Relaxed surfaces of Pd3Bi2P (Cmc21)

Miller indices refer to the conventional cell with roughly a = 12.6 Å, b = 6.7 Å, c = 5.7 Å. A slab's termination, or an adsorbate's site, needn't be the most stable one. Unless it was free, the lattice is the bulk crystal's, which may come from another functional.

A (100) slab (8 Bi, 4 P and 12 Pd atoms), relaxed in RPBE:
24
Lattice="5.8796 0 0 0 6.6689 0 0 0 25.3789" pbc="T T F"
Bi 4.743 1.15 7.284
Bi 1.803 5.519 7.284
Pd 2.834 3.051 8.207
Pd 5.773 3.618 8.207
Pd 2.932 0.356 9.436
Pd 5.872 6.313 9.436
P 1.11 2.006 9.508
P 4.049 4.663 9.508
Pd 2.83 3.089 11.073
Pd 5.77 3.58 11.073
Bi 4.659 1.005 11.749
Bi 1.719 5.664 11.749
Bi 1.719 2.33 13.63
Bi 4.659 4.339 13.63
Pd 5.77 0.245 14.306
Pd 2.83 6.424 14.306
P 4.049 1.329 15.871
Pd 5.872 2.978 15.942
Pd 2.932 3.691 15.942
P 1.11 5.34 15.871
Pd 5.773 0.284 17.172
Pd 2.834 6.385 17.172
Bi 1.803 2.184 18.095
Bi 4.743 4.485 18.095

A (100) slab with H added as an adsorbate (8 Bi, 1 H, 4 P and 12 Pd atoms), relaxed in RPBE with the first 16 atoms held:
25
Lattice="5.8796 0 0 0 6.6689 0 0 0 25.3789" pbc="T T F"
Bi 4.743 1.15 6.034
Bi 1.803 5.519 6.034
Pd 2.834 3.051 6.957
Pd 5.773 3.618 6.957
Pd 2.932 0.356 8.186
Pd 5.872 6.313 8.186
P 1.11 2.006 8.258
P 4.049 4.663 8.258
Pd 2.83 3.089 9.823
Pd 5.77 3.58 9.823
Bi 4.659 1.005 10.499
Bi 1.719 5.664 10.499
Bi 1.719 2.33 12.38
Bi 4.659 4.339 12.38
Pd 5.77 0.245 13.056
Pd 2.83 6.424 13.056
P 1.107 5.312 14.477
P 4.054 1.325 14.63
Pd 2.932 3.703 14.648
Pd 5.866 2.995 14.714
Pd 5.824 0.241 15.944
Pd 2.753 6.407 15.949
Bi 1.796 2.337 16.86
Bi 4.652 4.461 16.871
H 1.282 6.387 16.997

A (100) slab with H added as an adsorbate (8 Bi, 1 H, 4 P and 12 Pd atoms), relaxed in RPBE with the first 16 atoms held:
25
Lattice="5.8796 0 0 0 6.6689 0 0 0 25.3789" pbc="T T F"
Bi 4.743 1.15 6.034
Bi 1.803 5.519 6.034
Pd 2.834 3.051 6.957
Pd 5.773 3.618 6.957
Pd 2.932 0.356 8.186
Pd 5.872 6.313 8.186
P 1.11 2.006 8.258
P 4.049 4.663 8.258
Pd 2.83 3.089 9.823
Pd 5.77 3.58 9.823
Bi 4.659 1.005 10.499
Bi 1.719 5.664 10.499
Bi 1.719 2.33 12.38
Bi 4.659 4.339 12.38
Pd 5.77 0.245 13.056
Pd 2.83 6.424 13.056
P 4.028 1.343 14.571
Pd 0.015 2.983 14.629
P 1.123 5.314 14.582
Pd 2.946 3.652 14.699
Pd 5.771 0.319 15.93
Pd 2.846 6.379 15.886
Bi 4.79 4.483 16.801
Bi 1.736 2.184 16.884
H 5.517 0.903 17.424

A (100) slab with O added as an adsorbate (8 Bi, 1 O, 4 P and 12 Pd atoms), relaxed in RPBE with the first 16 atoms held:
25
Lattice="5.8796 0 0 0 6.6689 0 0 0 25.3789" pbc="T T F"
Bi 4.743 1.15 6.034
Bi 1.803 5.519 6.034
Pd 2.834 3.051 6.957
Pd 5.773 3.618 6.957
Pd 2.932 0.356 8.186
Pd 5.872 6.313 8.186
P 1.11 2.006 8.258
P 4.049 4.663 8.258
Pd 2.83 3.089 9.823
Pd 5.77 3.58 9.823
Bi 4.659 1.005 10.499
Bi 1.719 5.664 10.499
Bi 1.719 2.33 12.38
Bi 4.659 4.339 12.38
Pd 5.77 0.245 13.056
Pd 2.83 6.424 13.056
P 4.11 1.315 14.619
P 1.153 5.323 14.602
Pd 5.873 2.999 14.708
Pd 2.949 3.613 14.673
Pd 5.825 0.274 15.906
Pd 2.881 6.36 15.87
Bi 1.733 2.268 16.9
Bi 4.886 4.52 16.95
O 0.508 3.575 18.148

A (100) slab with O added as an adsorbate (8 Bi, 1 O, 4 P and 12 Pd atoms), relaxed in RPBE with the first 16 atoms held:
25
Lattice="5.8796 0 0 0 6.6689 0 0 0 25.3789" pbc="T T F"
Bi 4.743 1.15 6.034
Bi 1.803 5.519 6.034
Pd 2.834 3.051 6.957
Pd 5.773 3.618 6.957
Pd 2.932 0.356 8.186
Pd 5.872 6.313 8.186
P 1.11 2.006 8.258
P 4.049 4.663 8.258
Pd 2.83 3.089 9.823
Pd 5.77 3.58 9.823
Bi 4.659 1.005 10.499
Bi 1.719 5.664 10.499
Bi 1.719 2.33 12.38
Bi 4.659 4.339 12.38
Pd 5.77 0.245 13.056
Pd 2.83 6.424 13.056
Pd 2.983 3.603 14.538
P 3.975 1.343 14.612
Pd 5.86 2.911 14.643
P 1.19 5.311 14.559
Pd 5.836 0.109 15.89
O 3.551 0.948 16.108
Pd 2.099 5.084 16.743
Bi 1.579 2.287 16.936
Bi 4.901 4.357 16.971
